Relaxed structures from a DFT study of the reaction Si-C + H2O → Si-OH + H-C of one molecule with one Si-C bond in organosilicate glass (SiCOH) with CH2 as a quarter of its bridges (modelled as Si32C16O48H32)

They can include metastable forms, forms that only their symmetry keeps from distorting, and reference structures, such as a clean host or a free molecule. Many lattices were held, and may come from another functional. Learned potentials proposed many of the starting structures, and made any amorphous part.

A cell of the film with the gas or its products, at a minimum along the reaction's path (16 C, 34 H, 49 O and 32 Si atoms), relaxed in r2SCAN+rVV10:
131
Lattice="11.8382 0.1619 0.2626 0.1612 11.999 0.07 0.2624 0.0721 12.0268" pbc="T T T"
C 9.476 9.093 0.317
O 2.398 3.279 0.548
O 8.153 4.066 0.526
H 3.272 2.861 0.628
H 1.385 0.967 0.831
O 4.77 1.529 0.77
H 9.92 9.986 0.78
O 8.355 6.622 1.002
O 2.37 9.815 1.009
H 7.394 11.539 0.962
H 4.221 4.396 1.628
Si 8.543 8.122 1.63
Si 5.889 9.704 1.561
Si 8.143 5.176 1.717
H 7.333 2.505 1.79
C 6.661 11.376 1.759
O 7.061 8.673 2.012
Si 5.588 0.934 2.092
H 1.187 4.943 2.198
H 10.434 4.907 2.454
O 6.731 5.101 2.497
H 2.512 7.395 2.512
O 4.59 9.546 2.516
Si 2.969 9.698 2.507
C 6.7 2.276 2.654
C 4.177 4.226 2.707
H 7.269 11.227 2.669
H 0.321 3.529 2.797
O 2.381 1.772 2.916
C 9.474 4.986 2.983
H 10.534 8.39 3.032
C 1.08 4.273 3.058
H 4.035 5.233 3.146
H 1.119 8.29 3.105
C 9.504 8.061 3.231
C 2.21 8.195 3.206
O 2.55 11.085 3.239
O 4.606 0.551 3.348
Si 2.669 3.352 3.319
Si 5.915 3.869 3.256
H 7.362 1.888 3.435
H 9.359 4.054 3.554
Si 3.015 0.481 3.699
H 9.073 8.813 3.905
Si 9.695 6.441 4.142
Si 0.651 5.208 4.566
O 11.242 6.396 4.669
O 3.011 3.31 4.934
Si 2.508 7.592 4.902
O 1.942 6.085 4.999
C 6.165 4.05 5.102
H 6.855 0.677 5.181
H 7.177 4.483 5.184
O 4.088 7.525 5.287
H 5.477 4.839 5.448
C 2.668 0.584 5.491
O 8.731 6.342 5.467
H 1.593 0.395 5.614
H 8.226 1.695 5.648
O 0.319 4.161 5.769
H 8.918 10.561 5.916
C 7.274 1.272 6.005
O 1.747 8.555 5.953
Si 3.106 2.236 6.149
H 3.346 11.774 6.081
O 6.547 7.574 6.162
Si 6.149 2.703 6.385
Si 5.019 7.914 6.539
O 4.625 2.216 6.722
Si 7.924 6.943 6.734
O 4.832 9.483 6.869
C 9.126 10.88 6.95
H 10.014 11.531 6.873
Si 0.96 3.966 7.234
O 2.057 2.775 7.276
Si 0.933 8.869 7.299
O 11.189 8.934 7.269
Si 7.773 12.073 7.446
O 8.742 8.106 7.488
O 1.697 5.327 7.73
O 1.28 10.4 7.708
O 6.762 3.306 7.778
O 7.584 5.806 7.832
Si 9.718 9.353 7.824
O 6.342 11.377 7.772
O 4.584 7.095 7.862
Si 5.064 10.487 8.12
O 3.715 11.349 8.322
O 11.565 3.836 8.509
O 1.364 7.821 8.469
Si 6.916 4.607 8.695
O 8.098 0.815 8.753
Si 2.18 11.115 8.859
Si 1.63 6.31 9.02
O 1.43 0.583 9.159
H 3.955 1.666 9.202
O 5.431 5.023 9.223
Si 4.624 6.419 9.326
O 9.876 9.544 9.441
O 5.324 9.69 9.489
O 3.079 6.22 9.789
O 7.84 4.27 9.969
Si 11.68 4.083 10.118
C 3.683 1.949 10.228
H 11.223 6.458 10.229
H 2.799 9.16 10.218
Si 7.767 0.674 10.325
H 3.895 3.021 10.295
C 2.159 10.04 10.338
Si 1.858 1.561 10.437
O 0.994 2.936 10.395
C 12.133 5.867 10.42
O 5.407 7.308 10.428
O 7.616 8.814 10.433
H 1.131 9.676 10.478
O 6.18 0.612 10.594
Si 6.013 8.793 10.63
O 10.281 3.707 10.806
Si 8.937 9.707 10.764
O 8.569 11.287 10.946
O 8.38 1.933 11.135
Si 8.716 3.522 11.097
H 0.561 5.87 11.209
Si 4.762 0.932 11.313
O 4.187 11.517 11.675
Si 2.646 10.973 11.831
H 0.378 0.266 11.879
C 1.451 0.503 11.923
H 2.751 4.038 11.899
H 10.585 8.505 12.096
O 5.682 9.329 12.099

A cell of the film with the gas or its products, at a minimum along the reaction's path (16 C, 34 H, 49 O and 32 Si atoms), relaxed in r2SCAN+rVV10:
131
Lattice="11.8382 0.1619 0.2626 0.1612 11.999 0.07 0.2624 0.0721 12.0268" pbc="T T T"
O 2.165 4.927 0.235
C 9.47 9.08 0.298
O 8.161 4.016 0.516
O 4.86 1.38 0.849
H 9.899 9.972 0.777
H 1.447 0.947 0.92
O 8.404 6.56 0.978
O 2.41 9.811 1.015
H 7.497 11.475 1.101
H 4.161 3.832 1.449
Si 8.575 8.061 1.606
Si 5.946 9.653 1.587
Si 8.123 5.129 1.702
H 7.342 2.439 1.778
C 6.75 11.291 1.883
O 7.078 8.566 1.999
Si 5.662 0.846 2.179
H 1.176 4.815 2.193
O 6.677 5.068 2.422
C 4.148 4.018 2.528
H 10.38 4.787 2.511
H 2.527 7.321 2.498
O 4.626 9.471 2.508
Si 3.008 9.637 2.507
H 3.973 5.105 2.622
C 6.747 2.236 2.675
H 7.331 11.105 2.803
O 2.381 1.673 2.938
H 0.303 3.429 2.878
C 9.411 4.92 3.013
H 10.598 8.265 2.968
C 1.085 4.171 3.076
H 1.14 8.242 3.064
Si 5.88 3.819 3.183
C 9.557 7.997 3.196
C 2.229 8.133 3.179
Si 2.68 3.255 3.329
O 2.608 11 3.292
O 4.648 0.497 3.424
H 7.449 1.929 3.457
H 9.24 4.008 3.602
Si 3.051 0.408 3.739
H 9.181 8.789 3.858
Si 9.68 6.388 4.144
Si 0.664 5.14 4.57
O 11.221 6.288 4.682
O 3.058 3.258 4.929
Si 2.5 7.568 4.893
C 6.092 4.065 5.034
O 1.93 6.061 4.998
H 6.948 0.741 5.143
H 7.066 4.577 5.106
O 4.076 7.523 5.304
H 5.345 4.804 5.367
C 2.682 0.548 5.525
O 8.697 6.361 5.462
H 1.6 0.394 5.637
H 8.298 1.756 5.672
O 0.365 4.099 5.792
O 1.735 8.564 5.917
H 8.921 10.58 5.887
C 7.334 1.33 5.987
H 3.331 11.73 6.129
Si 3.162 2.197 6.158
O 6.538 7.632 6.197
Si 6.173 2.737 6.34
Si 4.997 7.946 6.551
O 4.683 2.175 6.709
Si 7.922 6.985 6.739
H 10.022 11.565 6.824
O 4.773 9.512 6.884
C 9.136 10.914 6.915
Si 1.026 3.932 7.25
O 2.155 2.778 7.302
Si 0.964 8.919 7.281
O 11.216 9.015 7.278
Si 7.784 12.101 7.412
O 8.78 8.141 7.457
O 6.765 3.383 7.721
O 1.711 5.33 7.72
O 1.351 10.443 7.703
O 6.347 11.395 7.686
Si 9.73 9.402 7.808
O 7.592 5.869 7.865
O 4.565 7.127 7.875
Si 5.08 10.525 8.116
O 1.384 7.848 8.437
O 3.753 11.405 8.386
O 11.669 3.742 8.549
O 8.088 0.805 8.745
Si 6.91 4.646 8.688
Si 2.211 11.163 8.889
Si 1.61 6.334 8.987
O 1.485 0.646 9.22
O 5.428 5.064 9.228
Si 4.61 6.451 9.334
O 9.857 9.596 9.428
H 3.953 2.215 9.45
O 5.399 9.724 9.47
O 3.053 6.25 9.785
O 7.815 4.254 9.961
H 11.154 6.42 10.005
Si 11.681 4.084 10.139
H 2.742 9.179 10.231
Si 7.716 0.665 10.308
C 12.067 5.899 10.339
O 7.635 8.735 10.416
C 2.118 10.071 10.353
O 6.12 0.679 10.527
Si 1.853 1.59 10.534
C 3.64 2.123 10.5
O 5.348 7.354 10.454
H 1.08 9.727 10.463
O 0.975 2.981 10.575
Si 6.033 8.809 10.627
O 10.258 3.697 10.76
Si 8.91 9.695 10.752
H 3.732 3.123 10.944
O 8.454 11.253 10.944
O 8.373 1.904 11.118
Si 8.698 3.495 11.076
H 0.383 6.008 11.127
Si 4.757 0.95 11.37
H 2.77 5.517 11.514
O 4.164 11.523 11.608
H 1.947 4.269 11.839
Si 2.641 10.978 11.848
H 0.379 0.297 12.012
C 1.456 0.515 12.005
H 10.593 8.518 12.056
O 5.755 9.396 12.088

A cell of the film after the reaction (16 C, 34 H, 49 O and 32 Si atoms), relaxed in r2SCAN+rVV10:
131
Lattice="11.8382 0.1619 0.2626 0.1612 11.999 0.07 0.2624 0.0721 12.0268" pbc="T T T"
C 9.564 9.219 0.267
O 8.359 4.093 0.444
O 4.707 1.467 0.633
H 9.943 10.138 0.737
H 1.365 0.734 0.863
O 8.524 6.688 0.906
O 2.526 9.686 0.957
H 3.512 2.522 1.238
H 7.384 11.66 1.172
Si 5.94 9.726 1.549
O 2.824 3.088 1.634
Si 8.295 5.232 1.606
Si 8.666 8.187 1.556
H 6.907 2.614 1.688
H 4.095 5.163 1.813
O 7.175 8.737 1.917
C 6.575 11.443 1.883
Si 5.361 0.951 2.061
H 0.781 4.564 2.144
O 6.878 5.15 2.338
H 10.524 5.037 2.453
H 2.589 7.052 2.476
Si 3.032 9.426 2.467
O 4.663 9.392 2.5
C 6.325 2.427 2.605
C 9.544 5.073 2.939
C 4.362 5.187 2.871
H 1.18 8.02 2.922
H 7.083 11.307 2.856
H 10.652 8.407 2.974
O 4.161 0.513 3.066
O 1.622 1.217 3.099
Si 2.103 2.795 3.051
C 0.729 4.006 3.086
H 4.737 6.193 3.101
C 2.261 7.902 3.086
Si 5.872 4.169 3.209
C 9.609 8.12 3.177
H 7.075 2.102 3.34
H 11.644 3.578 3.326
O 2.465 10.641 3.382
H 9.428 4.123 3.479
H 3.493 5.002 3.488
Si 2.708 0.146 3.711
H 9.209 8.908 3.829
Si 9.736 6.511 4.121
O 3.039 2.951 4.403
Si 0.603 5.101 4.556
O 11.273 6.385 4.684
Si 2.472 7.43 4.843
O 1.971 5.887 4.939
H 7.258 0.901 5.035
C 6.339 4.242 5.029
H 7.375 4.611 5.046
O 4.031 7.518 5.305
O 8.753 6.462 5.438
C 2.768 0.376 5.511
H 5.738 5.052 5.471
H 8.498 1.899 5.797
Si 3.238 2.121 5.81
O 0.289 4.113 5.805
O 1.606 8.365 5.845
H 8.807 10.56 5.844
H 1.784 0.146 5.934
C 7.503 1.456 5.951
H 3.645 11.681 6.018
Si 6.279 2.828 6.226
O 6.497 7.551 6.156
O 4.775 2.216 6.274
Si 4.982 7.966 6.521
Si 7.907 6.983 6.72
H 9.979 11.532 6.702
O 4.884 9.556 6.791
O 2.301 2.803 6.949
C 9.076 10.915 6.852
Si 1.124 3.877 7.165
Si 0.882 8.782 7.219
O 11.13 8.995 7.225
Si 7.632 0.176 7.288
O 8.674 8.169 7.496
O 1.384 10.276 7.625
O 6.297 11.564 7.571
O 6.639 3.369 7.73
O 1.795 5.247 7.716
O 7.609 5.812 7.803
Si 9.665 9.423 7.777
O 4.498 7.255 7.883
Si 5.139 10.563 8.043
O 1.215 7.709 8.398
O 3.75 11.322 8.363
O 11.876 3.532 8.501
O 8.109 0.824 8.715
Si 6.836 4.662 8.656
Si 2.207 11.01 8.826
Si 1.599 6.238 8.989
O 5.369 5.154 9.15
O 1.399 0.459 9.157
H 3.698 2.106 9.252
Si 4.561 6.535 9.324
O 9.823 9.683 9.384
O 5.599 9.783 9.374
O 3.026 6.308 9.789
O 7.653 4.276 9.989
Si 11.679 3.909 10.068
C 0.3 5.533 10.114
H 2.822 9.026 10.135
Si 7.667 0.698 10.263
C 3.466 2.039 10.323
H 11.21 6.273 10.251
C 2.173 9.897 10.282
O 6.058 0.721 10.383
O 10.137 3.659 10.415
O 5.334 7.436 10.424
H 1.151 9.517 10.409
Si 1.716 1.403 10.49
O 7.694 8.715 10.495
O 0.731 2.69 10.64
Si 6.086 8.857 10.598
H 3.535 3.053 10.736
Si 8.927 9.756 10.743
O 8.372 11.286 10.933
Si 8.657 3.517 10.995
O 8.271 1.94 11.115
Si 4.659 0.934 11.167
H 0.609 5.661 11.16
O 4.156 11.476 11.482
Si 2.68 10.824 11.772
C 1.419 0.286 11.947
H 10.714 8.697 12.029
O 5.763 9.469 12.046
H 0.516 12.012 12.021

A cell of the film with the gas or its products, at a minimum along the reaction's path (16 C, 34 H, 49 O and 32 Si atoms), relaxed in r2SCAN+rVV10:
131
Lattice="12.08 0.0068 0.0927 0.0092 11.5785 -0.2185 0.0942 -0.2168 11.8765" pbc="T T T"
O 8.81 7.046 -0.003
O 8.531 0.529 0.166
H 10.244 3.833 0.319
O 2.381 1.947 0.356
C 6.621 5.372 0.442
H 1.284 9.449 0.367
Si 8.476 5.548 0.625
H 3.863 6.6 0.739
O 11.206 7.906 0.686
Si 3.258 0.735 0.989
Si 1.511 3.178 0.962
O 4.726 1.256 1.362
C 1.463 9.22 1.415
H 2.492 8.853 1.503
Si 8.265 0.928 1.726
Si 11.4 1.357 1.652
O 7.148 2.127 1.706
O 1.073 6.438 1.805
C 4.003 6.367 1.806
Si 0.263 7.868 1.779
O 0.317 2.599 1.887
O 2.418 4.12 1.87
H 6.851 10.573 1.869
Si 5.542 5.3 1.958
O 11.998 11.537 2.012
O 2.549 0.184 2.342
Si 5.652 2.192 2.346
O 5.177 3.737 2.291
H 4.228 7.32 2.304
Si 2.401 5.653 2.372
C 9.099 5.702 2.396
H 9.659 6.646 2.39
Si 1.282 10.776 2.367
C 9.792 1.673 2.453
H 9.62 2.756 2.473
C 7.596 11.082 2.501
H 9.84 4.929 2.638
H 8.391 10.347 2.692
O 6.36 5.912 3.25
H 10.688 8.822 3.438
H 9.893 1.362 3.503
C 11.575 8.182 3.545
Si 7.889 5.764 3.796
O 2.264 5.513 3.989
H 11.249 7.241 4.008
O 1.17 10.463 3.961
C 5.659 1.492 4.059
H 4.806 10.092 4.126
Si 6.741 -0.025 4.324
H 4.633 1.267 4.379
O 2.101 8.08 4.548
O 8.049 4.321 4.583
Si 0.734 9.012 4.574
H 6.229 9.175 4.568
H 6.016 2.286 4.729
H 7.933 8.091 4.665
C 5.714 10.126 4.752
C 8.178 7.102 5.07
Si 2.201 6.579 5.177
H 9.264 7.128 5.264
O 7.958 0.276 5.42
Si 8.346 4.028 6.141
O 0.876 6.373 6.097
O 3.506 6.407 6.095
H 0.551 1.758 6.219
C 0.165 9.147 6.325
H 0.799 3.495 6.428
O 9.953 3.927 6.404
H 11.233 9.575 6.458
Si 5.079 10.136 6.482
O 7.669 2.623 6.575
Si 8.347 1.15 6.718
Si 7.465 6.806 6.77
O 4.064 8.888 6.761
O 9.954 1.368 6.886
C 0.419 2.591 6.922
O 5.868 7.005 6.934
H 0.835 9.835 6.858
O 4.256 -0.055 6.952
O 7.676 5.195 7.035
Si 4.323 7.335 7.129
Si 0.249 7.479 7.131
Si 10.69 2.778 7.317
O 10.876 6.908 7.597
H 8.534 8.807 7.658
O 6.221 10.044 7.661
O 7.853 0.471 8.078
C 8.285 7.824 8.077
O 2.889 1.733 8.229
O 1.226 7.588 8.416
Si 3.862 0.467 8.452
Si 1.402 2.328 8.464
H 6.473 4.495 8.462
O 3.803 7.008 8.642
Si 6.788 11.177 8.706
Si 9.758 7.01 8.77
O 10.342 3.118 8.889
H 7.551 8 8.873
O 3.014 10.837 8.926
H 5.038 4.643 9.001
H 10.598 10.295 8.987
O 1.669 3.799 9.109
O 5.86 4.153 9.134
H 9.952 0.352 9.177
O 9.285 5.527 9.228
H 5.76 1.771 9.301
C 5.405 0.738 9.443
O 0.583 1.344 9.469
Si 2.425 7.327 9.457
C 10.377 11.163 9.623
Si 10.189 4.378 9.928
O 7.629 10.441 9.897
O 10.472 7.797 10.01
O 11.643 5.12 10.078
Si 1.095 4.729 10.291
Si 2.502 10.275 10.342
O 2.028 6.062 10.401
O 2.648 8.657 10.355
Si 11.921 0.285 10.54
H 5.182 0.627 10.51
O 0.943 10.677 10.559
Si 8.996 10.706 10.78
H 8.81 3.097 11.492
O 3.411 10.907 11.539
O 1.05 3.866 11.64
C 9.493 3.954 11.58
Si 10.041 7.927 11.572
H 6.484 4.298 11.673
H 6.419 6.036 11.729
O 9.394 9.414 11.708
O 11.5 1.052 11.906

A cell of the film with the gas or its products, at a minimum along the reaction's path (16 C, 34 H, 49 O and 32 Si atoms), relaxed in r2SCAN+rVV10:
131
Lattice="12.08 0.0068 0.0927 0.0092 11.5785 -0.2185 0.0942 -0.2168 11.8765" pbc="T T T"
O 9.612 9.638 -0.088
O 8.949 7.084 0.116
O 8.621 0.417 0.181
O 2.401 2.005 0.321
H 1.528 9.438 0.293
H 10.537 4.085 0.364
C 6.769 5.345 0.381
H 3.884 6.439 0.537
O 11.444 7.789 0.524
Si 8.604 5.566 0.684
Si 1.579 3.277 0.9
Si 3.3 0.813 0.967
O 4.75 1.36 1.346
C 1.572 9.265 1.367
Si 11.431 1.473 1.538
C 4.085 6.351 1.616
H 2.595 8.933 1.589
Si 8.327 0.868 1.729
O 7.216 2.076 1.667
Si 0.393 7.881 1.696
O 0.307 2.755 1.76
O 1.199 6.462 1.792
O 2.484 4.126 1.903
Si 5.638 5.346 1.863
H 6.876 10.552 1.92
O 12.088 0.062 1.995
H 4.313 7.363 1.975
O 2.602 0.247 2.321
Si 5.729 2.226 2.326
O 5.327 3.793 2.27
Si 2.528 5.683 2.331
Si 1.312 10.852 2.26
C 9.852 1.649 2.441
C 9.118 5.597 2.492
H 9.613 2.712 2.555
H 9.774 6.475 2.559
C 7.622 11.067 2.55
H 9.764 4.743 2.732
H 8.397 10.319 2.769
O 6.383 6.071 3.138
H 10.691 8.847 3.203
C 11.579 8.226 3.39
H 10.027 1.264 3.456
Si 7.832 5.758 3.82
O 1.061 10.564 3.845
H 11.241 7.295 3.864
C 5.65 1.496 4.021
O 2.453 5.645 3.954
H 4.604 1.23 4.231
H 4.856 10.014 4.292
Si 6.733 -0.003 4.354
O 2.062 8.221 4.457
Si 0.66 9.103 4.456
O 7.717 4.318 4.626
H 8.08 8.065 4.682
H 5.913 2.268 4.755
H 6.335 9.234 4.803
C 5.768 10.169 4.893
Si 2.228 6.733 5.1
C 8.207 7.058 5.099
H 9.281 6.965 5.332
O 7.91 0.337 5.472
H 0.335 2.633 5.948
O 0.868 6.466 5.961
O 3.497 6.664 6.07
Si 7.952 4.08 6.214
C 12.093 9.206 6.276
H 11.045 9.532 6.26
O 9.555 4.116 6.497
Si 5.112 10.321 6.62
O 7.401 2.628 6.669
H 0.275 4.228 6.702
H 0.585 9.952 6.743
Si 8.204 1.211 6.79
Si 7.372 6.87 6.758
O 5.852 7.419 6.787
O 3.958 9.175 6.84
O 4.44 0.227 6.947
O 9.802 1.53 6.86
C 0.08 3.162 6.874
Si 0.213 7.55 7.01
O 7.251 5.261 7.058
Si 4.301 7.606 7.094
Si 10.392 2.985 7.321
O 2.251 1.586 7.494
O 10.897 6.899 7.561
H 8.501 8.794 7.663
O 6.126 10.15 7.9
Si 3.579 0.92 8.12
C 8.276 7.798 8.065
O 7.81 0.492 8.167
Si 1.161 2.547 8.211
O 1.249 7.737 8.239
O 3.841 7.19 8.596
Si 9.77 7.014 8.731
O 4.412 2.139 8.799
H 3.958 2.991 8.847
O 10.089 3.121 8.928
H 7.578 7.957 8.895
Si 6.97 11.09 8.939
O 3.21 11.297 8.936
O 1.894 3.814 8.992
H 10.784 10.329 8.981
H 9.95 0.303 9.136
O 0.432 1.648 9.347
O 9.311 5.56 9.274
Si 2.421 7.517 9.321
C 10.5 11.2 9.586
O 7.995 10.164 9.826
Si 10.221 4.392 9.939
O 11.752 4.985 9.864
O 10.499 7.795 9.966
Si 1.231 4.783 10.139
O 2.625 8.918 10.122
O 2.012 6.217 10.225
Si 2.598 10.545 10.226
H 5.177 0.96 10.254
Si 11.947 0.506 10.437
O 1.063 11.003 10.437
C 6.099 0.443 10.473
H 6.813 1.203 10.813
Si 9.226 10.632 10.801
H 5.952 11.341 11.093
O 1.28 4.02 11.549
O 3.468 10.978 11.529
H 6.58 5.948 11.582
Si 10.203 7.897 11.559
H 9.147 3.098 11.695
C 9.711 4.04 11.666
H 6.691 4.198 11.699
O 11.468 1.253 11.792

A cell of the film after the reaction (16 C, 34 H, 49 O and 32 Si atoms), relaxed in r2SCAN+rVV10:
131
Lattice="12.08 0.0068 0.0927 0.0092 11.5785 -0.2185 0.0942 -0.2168 11.8765" pbc="T T T"
O 9.512 9.622 -0.094
O 8.581 0.436 0.175
O 2.405 2.044 0.323
O 9.082 7.046 0.267
H 10.474 3.995 0.365
C 6.763 5.444 0.394
H 3.822 6.375 0.521
O 11.539 7.966 0.493
H 2.039 9.246 0.455
Si 8.603 5.536 0.745
Si 3.341 0.825 0.852
Si 1.539 3.259 0.955
O 4.829 1.335 1.166
C 1.758 9.202 1.505
Si 11.434 1.384 1.553
C 4.034 6.319 1.6
Si 8.304 0.826 1.735
O 7.265 2.099 1.715
Si 0.436 7.933 1.709
O 0.106 -0.016 1.821
O 0.282 2.679 1.798
Si 5.597 5.332 1.846
O 1.139 6.456 1.819
H 6.691 10.612 1.802
H 4.268 7.344 1.916
O 2.412 4.114 1.982
H 2.644 8.846 2.047
O 2.702 0.243 2.236
Si 5.721 2.203 2.24
O 5.287 3.757 2.155
Si 1.419 10.846 2.243
Si 2.478 5.683 2.355
C 9.876 1.438 2.513
C 7.482 11.017 2.452
C 9.044 5.403 2.57
H 8.196 10.2 2.627
H 9.521 4.432 2.747
H 9.841 6.142 2.732
H 9.676 2.466 2.835
H 10.726 8.983 3.146
O 6.311 5.979 3.179
H 10.06 0.876 3.439
C 11.582 8.329 3.371
H 11.189 7.421 3.846
O 1.126 10.622 3.839
C 5.547 1.447 3.922
Si 7.742 5.627 3.883
H 4.515 1.09 4.046
O 2.433 5.692 3.978
Si 6.736 0.038 4.282
H 5.242 9.738 4.441
O 2.045 8.263 4.499
Si 0.666 9.178 4.464
H 5.695 2.22 4.687
O 7.569 4.201 4.715
H 7.998 7.925 4.723
O 8.064 0.568 5.123
Si 2.184 6.77 5.127
C 5.985 10.237 5.086
C 8.139 6.927 5.156
H 6.778 9.491 5.231
H 9.216 6.839 5.374
H 0.371 2.838 5.986
O 0.8 6.507 5.954
O 3.427 6.684 6.128
Si 7.885 3.989 6.293
C 12.074 9.263 6.285
H 11.032 9.606 6.269
O 9.499 4.111 6.5
Si 8.35 1.128 6.602
Si 5.091 10.401 6.705
O 9.914 1.54 6.782
O 7.456 2.498 6.794
Si 7.313 6.774 6.826
O 3.993 9.19 6.796
H 0.572 9.989 6.773
C 0.073 3.274 6.947
H 0.252 4.354 6.884
O 5.806 7.352 6.855
O 4.336 0.27 6.996
Si 0.159 7.59 7.011
Si 4.262 7.625 7.126
O 7.18 5.163 7.153
Si 10.387 3.014 7.318
O 2.193 1.606 7.501
O 10.838 6.947 7.567
O 8.038 -0.007 7.695
H 8.414 8.745 7.662
C 8.211 7.761 8.106
O 5.937 10.306 8.109
Si 3.381 0.772 8.201
Si 1.117 2.549 8.259
O 1.187 7.737 8.254
O 3.777 7.257 8.634
Si 9.731 7.013 8.761
O 2.885 11.014 8.758
Si 7.112 11.212 8.782
O 10.025 3.099 8.921
H 7.512 7.935 8.933
H 10.731 10.304 8.998
H 9.915 0.278 9.118
H 6.35 1.975 9.143
O 1.878 3.754 9.101
O 4.058 1.743 9.309
H 3.746 2.658 9.338
O 9.286 5.55 9.295
O 0.371 1.603 9.352
Si 2.339 7.494 9.353
C 10.434 11.177 9.593
C 6.781 1.243 9.823
O 11.707 4.927 9.886
O 7.869 10.242 9.861
Si 10.166 4.357 9.955
O 10.467 7.776 9.999
H 7.772 1.605 10.127
Si 1.179 4.746 10.201
O 1.954 6.178 10.236
O 2.48 8.842 10.246
Si 2.46 10.469 10.216
Si 11.874 0.483 10.464
O 0.963 10.976 10.533
H 6.162 1.173 10.719
Si 9.148 10.633 10.809
O 3.463 11.031 11.367
O 1.203 4.03 11.634
H 6.654 4.384 11.597
Si 10.227 7.918 11.599
H 9.05 3.077 11.707
C 9.65 3.998 11.68
H 6.619 6.136 11.699
O 11.395 1.244 11.812

A cell of the film with the gas or its products, at a minimum along the reaction's path (16 C, 34 H, 49 O and 32 Si atoms), relaxed in r2SCAN+rVV10:
131
Lattice="12.08 0.0068 0.0927 0.0092 11.5785 -0.2185 0.0942 -0.2168 11.8765" pbc="T T T"
O 9.307 9.686 -0.091
H 6.497 4.383 -0.007
O 11.429 1.342 0.086
O 8.804 7.126 0.065
O 8.56 0.598 0.234
O 2.425 2.012 0.423
H 10.333 3.957 0.398
H 1.312 9.492 0.427
C 6.661 5.345 0.496
Si 8.506 5.605 0.695
H 7.256 8.215 0.733
H 3.898 6.678 0.799
O 11.218 7.954 0.759
Si 1.55 3.242 1.025
Si 3.289 0.792 1.062
O 6.462 8.317 1.285
O 4.758 1.305 1.448
C 1.479 9.276 1.48
H 2.508 8.911 1.58
Si 11.429 1.428 1.709
Si 8.295 1.027 1.789
O 7.17 2.217 1.76
Si 0.285 7.921 1.849
O 0.353 2.661 1.944
O 2.443 4.181 1.944
C 4.027 6.432 1.864
O 1.095 6.492 1.869
H 6.828 10.765 1.913
Si 5.565 5.371 2.015
H 6.762 8.815 2.056
O 12.004 0.022 2.283
O 5.176 3.803 2.337
O 2.563 0.243 2.405
Si 5.674 2.272 2.413
Si 2.432 5.717 2.434
H 4.266 7.383 2.355
Si 1.294 10.835 2.425
C 9.825 1.765 2.51
H 9.666 2.849 2.53
C 9.119 5.778 2.462
H 9.661 6.732 2.462
C 7.61 11.192 2.563
H 9.876 5.02 2.703
H 8.378 10.419 2.707
O 6.38 5.924 3.331
H 10.706 8.871 3.508
H 9.921 1.453 3.56
C 11.596 8.234 3.614
Si 7.911 5.815 3.868
O 1.175 10.524 4.02
C 5.705 1.592 4.135
O 2.293 5.584 4.053
H 11.276 7.292 4.079
H 4.846 10.178 4.18
Si 6.777 0.072 4.399
H 4.681 1.382 4.474
O 2.124 8.148 4.611
Si 0.753 9.072 4.64
H 6.27 9.264 4.635
O 8.105 4.379 4.656
H 7.936 8.154 4.711
H 6.08 2.394 4.785
C 5.751 10.216 4.811
C 8.196 7.172 5.123
Si 2.231 6.647 5.242
H 9.285 7.212 5.303
O 8 0.351 5.492
Si 8.385 4.102 6.224
O 0.907 6.439 6.164
O 3.537 6.477 6.159
H 0.58 1.806 6.287
C 0.188 9.209 6.392
H 0.84 3.544 6.48
O 9.993 3.989 6.482
H 11.254 9.633 6.528
Si 5.107 10.206 6.539
O 7.708 2.693 6.657
Si 8.385 1.222 6.795
Si 7.496 6.874 6.83
O 4.092 8.96 6.8
H 0.857 9.903 6.921
O 4.287 0.016 7.018
O 9.992 1.43 6.973
C 0.457 2.646 6.983
O 5.903 7.098 6.981
O 7.729 5.278 7.097
Si 4.357 7.408 7.188
Si 0.281 7.543 7.2
Si 10.733 2.843 7.391
O 10.908 6.97 7.666
H 8.575 8.876 7.719
O 6.247 10.11 7.723
C 8.318 7.896 8.137
O 7.883 0.536 8.15
O 2.924 1.797 8.308
Si 3.888 0.526 8.519
Si 1.432 2.39 8.528
O 1.253 7.654 8.488
O 3.839 7.115 8.702
Si 9.784 7.075 8.831
Si 6.82 11.233 8.77
H 7.58 8.075 8.928
O 10.397 3.19 8.966
O 3.051 10.894 8.997
H 10.63 10.338 9.072
H 9.983 0.393 9.241
O 1.691 3.861 9.168
H 5.811 1.822 9.346
O 9.322 5.595 9.309
C 5.436 0.801 9.507
O 0.609 1.399 9.524
Si 2.463 7.398 9.521
C 10.408 11.213 9.698
Si 10.243 4.454 9.998
O 7.654 10.504 9.969
O 11.69 5.206 10.148
O 10.494 7.864 10.078
Si 1.141 4.799 10.354
O 2.667 8.723 10.432
Si 2.535 10.338 10.416
O 2.077 6.126 10.462
Si 11.952 0.349 10.605
H 5.219 0.706 10.576
O 0.978 10.75 10.633
Si 9.02 10.77 10.853
H 8.915 3.154 11.595
Si 10.068 7.989 11.636
O 3.45 10.973 11.605
O 1.096 3.928 11.698
C 9.566 4.036 11.659
H 6.412 5.905 11.677
